Relaxed crystal structures

Zr2In2N (P-3m1), relaxed in r2SCAN:
{"group": "P-3m1", "cell": {"a": 3.307, "c": 9.846}, "sites": [["N", "1a", 0, 0, 0], ["Zr", "2d", "1/3", "2/3", 0.1272], ["In", "2d", "2/3", "1/3", 0.3753]]}
